Relaxed crystal structures

LiMgPdSb (F-43m), relaxed in r2SCAN:
{"group": "F-43m", "cell": {"a": 6.503}, "sites": [["Li", "4a", 0, 0, 0], ["Mg", "4c", 0.25, 0.25, 0.25], ["Pd", "4b", 0.5, 0.5, 0.5], ["Sb", "4d", 0.75, 0.75, 0.75]]}

K2PdSb2 (Cmcm), relaxed in r2SCAN:
{"group": "Cmcm", "cell": {"a": 10.421, "b": 9.171, "c": 6.577}, "sites": [["K", "8g", 0.2952, 0.0209, 0.25], ["Pd", "4c", 0, 0.9877, 0.25], ["Sb", "8f", 0, 0.2294, 0.0199]]}

Cs2PdSb2 (Cmcm), relaxed in r2SCAN:
{"group": "Cmcm", "cell": {"a": 7.683, "b": 15.203, "c": 6.851}, "sites": [["Cs", "4c", 0, 0.8008, 0.25], ["Cs", "4c", 0, 0.399, 0.25], ["Pd", "4a", 0, 0, 0], ["Sb", "8g", 0.1813, 0.0995, 0.25]]}

Cs2PdSbP (P21/m), relaxed in r2SCAN:
{"group": "P2_1/m", "cell": {"a": 7.241, "b": 6.572, "c": 8.18, "beta": 112.77}, "sites": [["Cs", "2e", 0.8339, 0.25, 0.5803], ["Cs", "2e", 0.4247, 0.25, 0.8263], ["Pd", "2a", 0, 0, 0], ["Sb", "2e", 0.2687, 0.25, 0.2311], ["P", "2e", 0.9022, 0.25, 0.1652]]}

Cs4PdHgSb2 (C2/m), relaxed in r2SCAN:
{"group": "C2/m", "cell": {"a": 8.251, "b": 11.74, "c": 7.012, "beta": 87.76}, "sites": [["Cs", "8j", 0.668, 0.1672, 0.2442], ["Pd", "2a", 0, 0, 0], ["Hg", "2c", 0, 0, 0.5], ["Sb", "4i", 0.2449, 0, 0.2359]]}

Rb4PdZnSb2 (C2/m), relaxed in r2SCAN:
{"group": "C2/m", "cell": {"a": 8.183, "b": 11.082, "c": 6.458, "beta": 87.38}, "sites": [["Rb", "8j", 0.6593, 0.1677, 0.2428], ["Pd", "2a", 0, 0, 0], ["Zn", "2c", 0, 0, 0.5], ["Sb", "4i", 0.2471, 0, 0.2542]]}
